Relaxed structures from a DFT study of these cases:
- a 2-atom Sn cluster on α-cristobalite SiO2(101) with 4.9 F per nm²
- a single Sn adatom on α-cristobalite SiO2(101) with 4.9 F per nm²
- a 3-atom Sn cluster on α-cristobalite SiO2(101) with 4.9 F per nm²
- a 4-atom Sn cluster on α-cristobalite SiO2(101) with 4.9 F per nm²
- a 5-atom Sn cluster on α-cristobalite SiO2(101) with 4.9 F per nm²
- a 6-atom Sn cluster on α-cristobalite SiO2(101) with 4.9 F per nm²

They can include metastable forms and reference structures, such as a clean host or a free molecule. Learned potentials proposed many of the starting structures, and made any amorphous part.

A slab (F8H8O56Si32Sn3, net moment 2 μB), relaxed in PBEsol with the first 40 atoms held:
107
Lattice="12.8567 0 0 -2.0524 12.6918 0 0 0 26.7" pbc="T T F"
H 7.08 2.814 2
H 3.353 5.987 2
H -0.375 9.16 2
H 8.755 12.333 2
H 1.73 0.184 2.474
H 10.859 3.357 2.474
H 7.132 6.53 2.474
H 3.405 9.703 2.474
O 5.86 1.102 3.332
O 2.133 4.275 3.332
O 11.262 7.448 3.332
O 7.535 10.621 3.332
Si 6.589 2.542 3.355
Si 2.862 5.715 3.355
Si -0.866 8.888 3.355
Si 8.264 12.061 3.355
Si 2.254 0.294 3.843
O 9.267 0.518 3.774
Si 11.383 3.467 3.843
O 5.539 3.691 3.774
Si 7.656 6.64 3.843
O 1.812 6.864 3.774
Si 3.929 9.813 3.843
O 10.941 10.037 3.774
O 0 2.816 3.898
O 9.129 5.989 3.898
O 5.402 9.162 3.898
O 1.675 12.335 3.898
Si 5.232 0.017 4.345
O 2.383 1.84 4.29
Si 1.505 3.19 4.345
O 11.512 5.013 4.29
Si 10.634 6.363 4.345
O 7.785 8.186 4.29
Si 6.907 9.536 4.345
O 4.058 11.359 4.29
O 7.806 2.578 4.414
O 4.078 5.75 4.414
O 0.351 8.923 4.414
O 9.48 12.096 4.414
Si 9.107 1.718 4.858
O 10.415 2.675 4.882
Si 5.38 4.891 4.859
O 6.686 5.849 4.882
Si 1.652 8.064 4.858
O 2.959 9.021 4.882
Si 10.781 11.237 4.858
O -0.768 12.195 4.882
O 5.26 0.638 5.847
O 1.533 3.812 5.846
O 10.666 6.992 5.843
O 6.938 10.156 5.846
O 8.901 1.134 6.356
O 5.18 4.305 6.356
O 1.448 7.476 6.354
O 10.576 10.65 6.354
Si 4.704 0.375 7.346
Si 0.976 3.549 7.345
O 9.357 5.281 7.331
Si 10.104 6.72 7.338
Si 6.377 9.897 7.343
O 0.226 2.113 7.361
O 5.618 8.466 7.358
O 1.894 11.635 7.359
O 3.659 1.546 7.747
O -0.071 4.718 7.745
O 9.054 7.885 7.742
O 5.333 11.071 7.737
O 10.976 0.609 7.934
Si 9.508 1.287 7.856
O 7.253 3.789 7.943
Si 5.784 4.465 7.857
O 3.519 6.952 7.938
Si 2.051 7.633 7.855
O -0.208 10.124 7.938
Si -1.676 10.803 7.855
O 9.667 2.842 8.287
O 5.94 6.02 8.284
O 2.213 9.187 8.284
O -1.517 12.357 8.286
O 5.912 0.423 8.423
Si 12.483 0.998 8.365
O 2.187 3.603 8.418
Si 8.764 4.179 8.356
O 11.311 6.769 8.418
Si 5.026 7.348 8.365
O 7.586 9.944 8.42
Si 1.3 10.517 8.364
Si 3.494 2.744 8.827
Si -0.237 5.913 8.827
Si 8.892 9.081 8.825
Si 5.169 12.258 8.829
O 8.526 0.515 8.881
O 4.792 3.7 8.879
O 1.063 6.868 8.879
O 10.193 10.035 8.878
F 12.52 1.554 9.842
F 8.831 4.772 9.82
F 5.059 7.909 9.841
F 1.339 11.076 9.84
F 3.278 2.147 10.27
F -0.444 5.315 10.269
F 8.685 8.485 10.268
F 4.963 11.637 10.264
Sn 6.285 3.908 12.384
Sn 8.436 2.067 12.478
Sn 5.782 1.171 12.921

A slab (F8H8O56Si32Sn3, net moment 2 μB), relaxed in rev-vdW-DF2 with the first 40 atoms held:
107
Lattice="12.8567 0 0 -2.0524 12.6918 0 0 0 26.7" pbc="T T F"
H 7.08 2.814 2
H 3.353 5.987 2
H -0.375 9.16 2
H 8.755 12.333 2
H 1.73 0.184 2.474
H 10.859 3.357 2.474
H 7.132 6.53 2.474
H 3.405 9.703 2.474
O 5.86 1.102 3.332
O 2.133 4.275 3.332
O 11.262 7.448 3.332
O 7.535 10.621 3.332
Si 6.589 2.542 3.355
Si 2.862 5.715 3.355
Si -0.866 8.888 3.355
Si 8.264 12.061 3.355
Si 2.254 0.294 3.843
O 9.267 0.518 3.774
Si 11.383 3.467 3.843
O 5.539 3.691 3.774
Si 7.656 6.64 3.843
O 1.812 6.864 3.774
Si 3.929 9.813 3.843
O 10.941 10.037 3.774
O 0 2.816 3.898
O 9.129 5.989 3.898
O 5.402 9.162 3.898
O 1.675 12.335 3.898
Si 5.232 0.017 4.345
O 2.383 1.84 4.29
Si 1.505 3.19 4.345
O 11.512 5.013 4.29
Si 10.634 6.363 4.345
O 7.785 8.186 4.29
Si 6.907 9.536 4.345
O 4.058 11.359 4.29
O 7.806 2.578 4.414
O 4.078 5.75 4.414
O 0.351 8.923 4.414
O 9.48 12.096 4.414
Si 9.105 1.715 4.865
O 10.416 2.674 4.892
Si 5.378 4.888 4.865
O 6.688 5.848 4.892
Si 1.65 8.061 4.865
O 2.961 9.021 4.892
Si 10.779 11.234 4.865
O -0.766 12.193 4.892
O 5.261 0.65 5.847
O 1.532 3.824 5.846
O 10.667 7.005 5.842
O 6.939 10.167 5.846
O 8.89 1.115 6.358
O 5.168 4.286 6.358
O 1.436 7.458 6.357
O 10.566 10.631 6.357
Si 4.685 0.372 7.339
O 0.217 2.097 7.33
Si 0.956 3.546 7.337
O 9.349 5.266 7.297
Si 10.086 6.717 7.33
O 5.611 8.446 7.328
Si 6.358 9.891 7.336
O 1.887 11.618 7.328
O 3.624 1.535 7.739
O -0.106 4.706 7.738
O 9.021 7.873 7.737
O 5.299 11.057 7.727
O 10.974 0.578 7.932
Si 9.504 1.264 7.86
O 7.25 3.758 7.94
Si 5.779 4.44 7.861
O 3.516 6.921 7.937
Si 2.047 7.608 7.86
O -0.209 10.095 7.936
Si -1.68 10.78 7.86
O 9.675 2.825 8.281
Si 8.768 4.164 8.336
O 5.947 6.001 8.28
O 2.219 9.17 8.279
Si 1.304 10.502 8.348
O -1.509 12.34 8.282
O 5.887 0.419 8.431
Si 12.486 0.982 8.35
O 2.161 3.599 8.425
O 11.284 6.764 8.426
Si 5.029 7.331 8.35
O 7.56 9.937 8.428
Si 3.467 2.73 8.83
Si -0.263 5.9 8.832
Si 8.868 9.068 8.831
Si 5.144 12.244 8.829
O 8.51 0.495 8.883
O 4.778 3.677 8.882
O 1.047 6.848 8.882
O 10.18 10.014 8.881
F 12.527 1.566 9.824
F 8.84 4.785 9.795
F 5.071 7.916 9.822
F 1.348 11.086 9.822
F 3.248 2.12 10.272
F -0.473 5.289 10.274
F 8.658 8.456 10.272
F 4.937 11.608 10.262
Sn 8.47 2.095 12.445
Sn 6.304 3.957 12.358
Sn 5.793 1.195 12.892

A slab (F8H8O56Si32Sn3), relaxed in PBEsol with the first 40 atoms held:
107
Lattice="12.8567 0 0 -2.0524 12.6918 0 0 0 26.7" pbc="T T F"
H 7.08 2.814 2
H 3.353 5.987 2
H -0.375 9.16 2
H 8.755 12.333 2
H 1.73 0.184 2.474
H 10.859 3.357 2.474
H 7.132 6.53 2.474
H 3.405 9.703 2.474
O 5.86 1.102 3.332
O 2.133 4.275 3.332
O 11.262 7.448 3.332
O 7.535 10.621 3.332
Si 6.589 2.542 3.355
Si 2.862 5.715 3.355
Si -0.866 8.888 3.355
Si 8.264 12.061 3.355
Si 2.254 0.294 3.843
O 9.267 0.518 3.774
Si 11.383 3.467 3.843
O 5.539 3.691 3.774
Si 7.656 6.64 3.843
O 1.812 6.864 3.774
Si 3.929 9.813 3.843
O 10.941 10.037 3.774
O 0 2.816 3.898
O 9.129 5.989 3.898
O 5.402 9.162 3.898
O 1.675 12.335 3.898
Si 5.232 0.017 4.345
O 2.383 1.84 4.29
Si 1.505 3.19 4.345
O 11.512 5.013 4.29
Si 10.634 6.363 4.345
O 7.785 8.186 4.29
Si 6.907 9.536 4.345
O 4.058 11.359 4.29
O 7.806 2.578 4.414
O 4.078 5.75 4.414
O 0.351 8.923 4.414
O 9.48 12.096 4.414
Si 9.107 1.718 4.858
O 10.414 2.675 4.882
Si 5.379 4.891 4.859
O 6.686 5.849 4.882
Si 1.652 8.064 4.858
O 2.959 9.022 4.882
Si 10.781 11.236 4.859
O -0.768 12.194 4.882
O 5.261 0.64 5.846
O 1.535 3.814 5.845
O 10.662 6.987 5.845
O 6.937 10.158 5.846
O 8.907 1.132 6.356
O 5.177 4.303 6.355
O 1.45 7.476 6.354
O 10.577 10.649 6.355
Si 4.711 0.38 7.347
Si 0.989 3.553 7.348
Si 10.114 6.73 7.348
Si 6.393 9.895 7.349
O 0.243 2.115 7.365
O 9.363 5.295 7.368
O 5.639 8.462 7.368
O 1.914 11.634 7.368
O 9.069 7.899 7.75
O 5.342 11.063 7.749
Si 9.526 1.293 7.85
O 3.665 1.546 7.754
O -0.061 4.718 7.751
O 10.993 0.614 7.925
O 7.26 3.78 7.922
Si 5.791 4.458 7.853
O 3.533 6.952 7.922
Si 2.063 7.63 7.852
O -0.193 10.124 7.918
Si -1.663 10.802 7.852
O 9.679 2.846 8.279
O 5.951 6.013 8.279
O 2.226 9.185 8.279
O -1.5 12.357 8.278
O 5.931 0.435 8.413
Si 12.5 0.996 8.365
O 2.205 3.611 8.416
Si 8.763 4.174 8.365
O 11.333 6.783 8.414
Si 5.037 7.34 8.364
O 7.605 9.954 8.419
Si 1.31 10.512 8.362
Si 3.505 2.745 8.834
Si -0.223 5.917 8.831
Si 8.909 9.092 8.839
Si 5.183 12.267 8.818
O 8.543 0.521 8.879
O 4.81 3.692 8.882
O 1.083 6.864 8.881
O 10.218 10.034 8.884
F 12.537 1.551 9.843
F 8.79 4.727 9.845
F 5.061 7.892 9.843
F 1.337 11.064 9.841
F 3.286 2.152 10.276
F -0.438 5.325 10.273
F 8.693 8.481 10.273
F 4.986 11.683 10.273
Sn 8.163 12.122 11.921
Sn 7.823 1.772 12.235
Sn 9.863 1.221 13.878

A slab (F8H8O56Si32Sn3), relaxed in rev-vdW-DF2 with the first 40 atoms held:
107
Lattice="12.8567 0 0 -2.0524 12.6918 0 0 0 26.7" pbc="T T F"
H 7.08 2.814 2
H 3.353 5.987 2
H -0.375 9.16 2
H 8.755 12.333 2
H 1.73 0.184 2.474
H 10.859 3.357 2.474
H 7.132 6.53 2.474
H 3.405 9.703 2.474
O 5.86 1.102 3.332
O 2.133 4.275 3.332
O 11.262 7.448 3.332
O 7.535 10.621 3.332
Si 6.589 2.542 3.355
Si 2.862 5.715 3.355
Si -0.866 8.888 3.355
Si 8.264 12.061 3.355
Si 2.254 0.294 3.843
O 9.267 0.518 3.774
Si 11.383 3.467 3.843
O 5.539 3.691 3.774
Si 7.656 6.64 3.843
O 1.812 6.864 3.774
Si 3.929 9.813 3.843
O 10.941 10.037 3.774
O 0 2.816 3.898
O 9.129 5.989 3.898
O 5.402 9.162 3.898
O 1.675 12.335 3.898
Si 5.232 0.017 4.345
O 2.383 1.84 4.29
Si 1.505 3.19 4.345
O 11.512 5.013 4.29
Si 10.634 6.363 4.345
O 7.785 8.186 4.29
Si 6.907 9.536 4.345
O 4.058 11.359 4.29
O 7.806 2.578 4.414
O 4.078 5.75 4.414
O 0.351 8.923 4.414
O 9.48 12.096 4.414
Si 9.105 1.715 4.864
O 10.416 2.674 4.892
Si 5.377 4.888 4.865
O 6.688 5.848 4.892
Si 1.65 8.061 4.865
O 2.961 9.021 4.892
Si 10.779 11.233 4.865
O -0.766 12.193 4.892
O 5.259 0.653 5.845
O 1.538 3.828 5.844
O 10.665 7.001 5.843
O 6.94 10.169 5.846
O 8.896 1.114 6.358
O 5.165 4.285 6.358
O 1.437 7.457 6.356
O 10.564 10.632 6.357
Si 4.69 0.373 7.338
O 0.235 2.094 7.323
Si 0.968 3.546 7.337
O 9.355 5.272 7.323
Si 10.093 6.722 7.337
O 5.629 8.441 7.331
Si 6.37 9.887 7.338
O 1.902 11.615 7.333
O 3.629 1.53 7.747
O -0.098 4.701 7.743
O 9.03 7.88 7.742
O 5.302 11.045 7.739
O 10.988 0.585 7.931
Si 9.518 1.267 7.856
O 7.255 3.749 7.925
Si 5.783 4.433 7.858
O 3.526 6.919 7.926
Si 2.056 7.604 7.856
O -0.2 10.092 7.921
Si -1.672 10.777 7.857
Si 12.504 0.983 8.346
O 9.681 2.826 8.283
Si 8.766 4.16 8.344
O 5.954 5.993 8.282
Si 5.038 7.324 8.347
O 2.227 9.165 8.279
Si 1.31 10.496 8.345
O -1.498 12.337 8.28
O 5.901 0.425 8.421
O 2.174 3.601 8.425
O 11.3 6.77 8.423
O 7.573 9.945 8.428
Si 3.476 2.729 8.837
Si -0.253 5.899 8.833
Si 8.879 9.074 8.838
Si 5.151 12.245 8.82
O 8.523 0.491 8.878
O 4.791 3.67 8.885
O 1.063 6.841 8.883
O 10.197 10.01 8.885
F 12.559 1.575 9.816
F 8.807 4.756 9.813
F 5.072 7.907 9.821
F 1.342 11.075 9.821
F 3.26 2.123 10.279
F -0.468 5.294 10.275
F 8.662 8.456 10.276
F 4.949 11.646 10.273
Sn 8.227 12.278 11.882
Sn 7.885 2.023 12.066
Sn 9.996 1.572 13.689

A slab (F8H8O56Si32Sn4), relaxed in r2SCAN+rVV10 with the first 40 atoms held:
108
Lattice="12.8567 0 0 -2.0524 12.6918 0 0 0 26.7" pbc="T T F"
H 7.08 2.814 2
H 3.353 5.987 2
H -0.375 9.16 2
H 8.755 12.333 2
H 1.73 0.184 2.474
H 10.859 3.357 2.474
H 7.132 6.53 2.474
H 3.405 9.703 2.474
O 5.86 1.102 3.332
O 2.133 4.275 3.332
O 11.262 7.448 3.332
O 7.535 10.621 3.332
Si 6.589 2.542 3.355
Si 2.862 5.715 3.355
Si -0.866 8.888 3.355
Si 8.264 12.061 3.355
Si 2.254 0.294 3.843
O 9.267 0.518 3.774
Si 11.383 3.467 3.843
O 5.539 3.691 3.774
Si 7.656 6.64 3.843
O 1.812 6.864 3.774
Si 3.929 9.813 3.843
O 10.941 10.037 3.774
O 0 2.816 3.898
O 9.129 5.989 3.898
O 5.402 9.162 3.898
O 1.675 12.335 3.898
Si 5.232 0.017 4.345
O 2.383 1.84 4.29
Si 1.505 3.19 4.345
O 11.512 5.013 4.29
Si 10.634 6.363 4.345
O 7.785 8.186 4.29
Si 6.907 9.536 4.345
O 4.058 11.359 4.29
O 7.806 2.578 4.414
O 4.078 5.75 4.414
O 0.351 8.923 4.414
O 9.48 12.096 4.414
Si 9.104 1.719 4.846
Si 5.376 4.891 4.846
Si 1.649 8.064 4.846
Si 10.778 11.238 4.846
O 10.408 2.673 4.867
O 6.68 5.847 4.866
O 2.953 9.02 4.866
O -0.774 12.193 4.867
O 5.257 0.646 5.833
O 1.544 3.835 5.826
O 10.664 6.988 5.835
O 6.941 10.164 5.834
O 8.903 1.128 6.334
O 5.174 4.298 6.332
O 1.446 7.472 6.332
O 10.575 10.651 6.335
Si 4.703 0.374 7.323
O 0.237 2.106 7.26
Si 0.975 3.546 7.306
O 9.353 5.288 7.328
Si 10.105 6.718 7.324
O 5.636 8.459 7.321
Si 6.38 9.893 7.322
O 1.914 11.627 7.327
O 3.655 1.53 7.732
O -0.077 4.695 7.723
O 9.067 7.887 7.721
O 5.336 11.056 7.72
Si 9.507 1.286 7.827
Si 5.777 4.452 7.826
Si 2.052 7.622 7.825
Si -1.673 10.804 7.826
O 10.981 0.63 7.899
O 7.245 3.789 7.902
O 3.524 6.965 7.893
O -0.204 10.144 7.896
O 9.651 2.839 8.243
O 5.925 6.007 8.238
O 2.193 9.175 8.244
O -1.528 12.361 8.238
Si 12.496 1.008 8.274
Si 8.753 4.17 8.321
Si 5.032 7.341 8.312
Si 1.305 10.513 8.318
O 5.92 0.421 8.381
O 2.175 3.573 8.383
O 11.319 6.752 8.386
O 7.589 9.932 8.391
O 8.524 0.505 8.835
Si 3.487 2.734 8.796
O 4.783 3.684 8.833
Si -0.234 5.898 8.792
O 1.069 6.839 8.831
Si 8.9 9.085 8.792
O 10.198 10.032 8.837
Si 5.168 12.257 8.787
F 12.579 1.646 9.718
F 8.794 4.736 9.785
F 5.072 7.91 9.777
F 1.343 11.081 9.783
F 3.276 2.144 10.231
F -0.441 5.298 10.224
F 8.688 8.471 10.219
F 4.946 11.647 10.215
Sn 9.71 0.704 12.447
Sn 9.925 11.492 12.504
Sn 7.249 10.605 12.56
Sn 12.395 1.6 12.652

A slab (F8H8O56Si32Sn4), relaxed in r2SCAN+rVV10 with the first 40 atoms held:
108
Lattice="12.8567 0 0 -2.0524 12.6918 0 0 0 26.7" pbc="T T F"
H 7.08 2.814 2
H 3.353 5.987 2
H -0.375 9.16 2
H 8.755 12.333 2
H 1.73 0.184 2.474
H 10.859 3.357 2.474
H 7.132 6.53 2.474
H 3.405 9.703 2.474
O 5.86 1.102 3.332
O 2.133 4.275 3.332
O 11.262 7.448 3.332
O 7.535 10.621 3.332
Si 6.589 2.542 3.355
Si 2.862 5.715 3.355
Si -0.866 8.888 3.355
Si 8.264 12.061 3.355
Si 2.254 0.294 3.843
O 9.267 0.518 3.774
Si 11.383 3.467 3.843
O 5.539 3.691 3.774
Si 7.656 6.64 3.843
O 1.812 6.864 3.774
Si 3.929 9.813 3.843
O 10.941 10.037 3.774
O 0 2.816 3.898
O 9.129 5.989 3.898
O 5.402 9.162 3.898
O 1.675 12.335 3.898
Si 5.232 0.017 4.345
O 2.383 1.84 4.29
Si 1.505 3.19 4.345
O 11.512 5.013 4.29
Si 10.634 6.363 4.345
O 7.785 8.186 4.29
Si 6.907 9.536 4.345
O 4.058 11.359 4.29
O 7.806 2.578 4.414
O 4.078 5.75 4.414
O 0.351 8.923 4.414
O 9.48 12.096 4.414
Si 9.104 1.719 4.845
Si 5.376 4.891 4.846
Si 1.649 8.064 4.846
Si 10.779 11.238 4.845
O 10.409 2.675 4.868
O 6.68 5.847 4.867
O 2.953 9.02 4.867
O -0.773 12.193 4.868
O 5.262 0.648 5.833
O 1.541 3.828 5.83
O 10.665 6.991 5.834
O 6.935 10.165 5.834
O 8.905 1.124 6.33
O 5.178 4.296 6.332
O 1.447 7.472 6.333
O 10.573 10.648 6.331
Si 4.717 0.368 7.325
O 0.258 2.092 7.282
Si 0.986 3.536 7.316
O 9.37 5.277 7.323
Si 10.113 6.712 7.324
O 5.649 8.453 7.329
Si 6.392 9.888 7.329
O 1.935 11.619 7.325
O 3.665 1.519 7.739
O -0.069 4.681 7.737
O 9.066 7.865 7.738
O 5.349 11.044 7.748
Si 9.519 1.28 7.819
Si 5.789 4.447 7.823
Si 2.062 7.616 7.823
Si -1.661 10.79 7.817
O 10.991 0.621 7.885
O 7.259 3.784 7.893
O 3.534 6.958 7.881
O -0.187 10.137 7.87
O 9.667 2.833 8.24
O 5.935 6.001 8.238
O 2.205 9.167 8.248
O -1.523 12.342 8.249
Si 12.503 0.993 8.29
Si 8.766 4.162 8.315
Si 5.039 7.333 8.313
Si 1.317 10.505 8.31
O 5.933 0.418 8.383
O 2.197 3.574 8.381
O 11.332 6.748 8.381
O 7.613 9.927 8.382
O 8.531 0.513 8.829
Si 3.503 2.728 8.798
O 4.804 3.672 8.833
Si -0.224 5.893 8.794
O 1.083 6.829 8.83
Si 8.912 9.074 8.801
O 10.232 9.992 8.827
Si 5.182 12.257 8.801
F 12.561 1.606 9.74
F 8.806 4.723 9.784
F 5.068 7.894 9.781
F 1.336 11.076 9.776
F 3.289 2.142 10.236
F -0.439 5.309 10.233
F 8.703 8.469 10.232
F 4.962 11.679 10.241
Sn 8.591 12.041 11.722
Sn -1.694 11.137 12.464
Sn 9.738 1.738 12.916
Sn 12.241 0.746 13.781

A slab (F8H8O56Si32Sn4), relaxed in r2SCAN+rVV10 with the first 40 atoms held:
108
Lattice="12.8567 0 0 -2.0524 12.6918 0 0 0 26.7" pbc="T T F"
H 7.08 2.814 2
H 3.353 5.987 2
H -0.375 9.16 2
H 8.755 12.333 2
H 1.73 0.184 2.474
H 10.859 3.357 2.474
H 7.132 6.53 2.474
H 3.405 9.703 2.474
O 5.86 1.102 3.332
O 2.133 4.275 3.332
O 11.262 7.448 3.332
O 7.535 10.621 3.332
Si 6.589 2.542 3.355
Si 2.862 5.715 3.355
Si -0.866 8.888 3.355
Si 8.264 12.061 3.355
Si 2.254 0.294 3.843
O 9.267 0.518 3.774
Si 11.383 3.467 3.843
O 5.539 3.691 3.774
Si 7.656 6.64 3.843
O 1.812 6.864 3.774
Si 3.929 9.813 3.843
O 10.941 10.037 3.774
O 0 2.816 3.898
O 9.129 5.989 3.898
O 5.402 9.162 3.898
O 1.675 12.335 3.898
Si 5.232 0.017 4.345
O 2.383 1.84 4.29
Si 1.505 3.19 4.345
O 11.512 5.013 4.29
Si 10.634 6.363 4.345
O 7.785 8.186 4.29
Si 6.907 9.536 4.345
O 4.058 11.359 4.29
O 7.806 2.578 4.414
O 4.078 5.75 4.414
O 0.351 8.923 4.414
O 9.48 12.096 4.414
Si 9.103 1.719 4.845
Si 5.376 4.892 4.845
Si 1.65 8.065 4.846
Si 10.779 11.238 4.847
O 10.408 2.673 4.866
O 6.68 5.847 4.866
O 2.954 9.018 4.865
O -0.775 12.194 4.865
O 5.269 0.661 5.827
O 1.53 3.809 5.837
O 10.668 6.989 5.835
O 6.933 10.164 5.833
O 8.897 1.126 6.33
O 5.172 4.297 6.33
O 1.446 7.476 6.332
O 10.588 10.649 6.337
O 1.907 11.609 7.241
Si 4.692 0.358 7.302
O 0.212 2.11 7.329
Si 0.967 3.541 7.325
O 9.358 5.272 7.304
Si 10.105 6.705 7.319
O 5.637 8.444 7.313
Si 6.37 9.884 7.318
O 3.64 1.507 7.721
O -0.07 4.708 7.725
O 9.054 7.863 7.718
O 5.324 11.038 7.729
Si 9.492 1.275 7.826
Si 5.772 4.442 7.824
Si 2.049 7.626 7.826
Si -1.674 10.8 7.834
O 10.96 0.611 7.904
O 7.245 3.787 7.898
O 3.519 6.965 7.898
O -0.199 10.156 7.923
O 9.642 2.828 8.247
O 5.913 5.994 8.248
O 2.197 9.181 8.24
Si 12.466 0.996 8.322
Si 8.754 4.166 8.307
Si 5.029 7.335 8.312
Si 1.324 10.528 8.29
O -1.549 12.353 8.26
O 5.89 0.384 8.384
O 2.18 3.566 8.388
O 11.306 6.741 8.395
O 7.586 9.925 8.379
O 8.497 0.504 8.828
Si 3.485 2.711 8.789
O 4.787 3.655 8.824
Si -0.236 5.902 8.803
O 1.066 6.843 8.829
Si 8.888 9.069 8.777
O 10.19 10.009 8.827
Si 5.151 12.241 8.794
F 1.446 11.183 9.715
F 12.5 1.562 9.788
F 8.799 4.752 9.766
F 5.078 7.911 9.773
F 3.284 2.118 10.224
F -0.435 5.283 10.227
F 8.656 8.461 10.209
F 4.955 11.65 10.23
Sn -0.685 9.026 11.753
Sn -0.802 11.762 12.466
Sn 10.122 7.356 12.792
Sn 10.091 10.075 13.565

A slab (F8H8O56Si32Sn4), relaxed in r2SCAN+rVV10 with the first 40 atoms held:
108
Lattice="12.8567 0 0 -2.0524 12.6918 0 0 0 26.7" pbc="T T F"
H 7.08 2.814 2
H 3.353 5.987 2
H -0.375 9.16 2
H 8.755 12.333 2
H 1.73 0.184 2.474
H 10.859 3.357 2.474
H 7.132 6.53 2.474
H 3.405 9.703 2.474
O 5.86 1.102 3.332
O 2.133 4.275 3.332
O 11.262 7.448 3.332
O 7.535 10.621 3.332
Si 6.589 2.542 3.355
Si 2.862 5.715 3.355
Si -0.866 8.888 3.355
Si 8.264 12.061 3.355
Si 2.254 0.294 3.843
O 9.267 0.518 3.774
Si 11.383 3.467 3.843
O 5.539 3.691 3.774
Si 7.656 6.64 3.843
O 1.812 6.864 3.774
Si 3.929 9.813 3.843
O 10.941 10.037 3.774
O 0 2.816 3.898
O 9.129 5.989 3.898
O 5.402 9.162 3.898
O 1.675 12.335 3.898
Si 5.232 0.017 4.345
O 2.383 1.84 4.29
Si 1.505 3.19 4.345
O 11.512 5.013 4.29
Si 10.634 6.363 4.345
O 7.785 8.186 4.29
Si 6.907 9.536 4.345
O 4.058 11.359 4.29
O 7.806 2.578 4.414
O 4.078 5.75 4.414
O 0.351 8.923 4.414
O 9.48 12.096 4.414
Si 9.103 1.718 4.846
Si 5.377 4.892 4.846
Si 1.649 8.064 4.846
Si 10.778 11.237 4.846
O 10.408 2.673 4.866
O 6.68 5.847 4.865
O 2.953 9.019 4.866
O -0.775 12.192 4.866
O 5.263 0.643 5.834
O 1.53 3.818 5.834
O 10.67 7.004 5.828
O 6.938 10.17 5.831
O 8.897 1.123 6.33
O 5.184 4.301 6.334
O 1.448 7.471 6.332
O 10.572 10.643 6.331
Si 4.702 0.374 7.323
O 0.236 2.11 7.328
Si 0.976 3.546 7.324
O 9.367 5.279 7.276
Si 10.106 6.717 7.311
O 5.625 8.461 7.297
Si 6.372 9.895 7.316
O 1.902 11.633 7.323
O 3.657 1.536 7.719
O -0.07 4.704 7.732
O 9.054 7.868 7.726
O 5.335 11.058 7.728
Si 9.507 1.277 7.821
Si 5.784 4.458 7.828
Si 2.048 7.628 7.826
Si -1.679 10.793 7.824
O 10.976 0.615 7.889
O 7.258 3.805 7.914
O 3.519 6.969 7.905
O -0.208 10.135 7.894
O 9.658 2.834 8.225
O 5.921 6.015 8.24
O 2.195 9.182 8.238
O -1.535 12.346 8.242
Si 12.483 0.991 8.313
Si 8.777 4.175 8.29
Si 5.03 7.351 8.301
Si 1.299 10.515 8.312
O 5.913 0.413 8.388
O 2.193 3.592 8.382
O 11.31 6.75 8.384
O 7.583 9.919 8.384
O 8.52 0.512 8.836
Si 3.492 2.734 8.791
O 4.8 3.671 8.829
Si -0.238 5.907 8.798
O 1.058 6.858 8.834
Si 8.89 9.072 8.789
O 10.19 10.016 8.831
Si 5.167 12.258 8.8
F 8.867 4.775 9.743
F 12.514 1.553 9.78
F 5.091 7.951 9.757
F 1.333 11.078 9.779
F 3.275 2.126 10.218
F -0.447 5.318 10.233
F 8.678 8.477 10.226
F 4.966 11.65 10.229
Sn 6.357 2.784 12.059
Sn 4.887 5.178 12.283
Sn 7.797 5.069 12.873
Sn 6.36 7.507 12.928
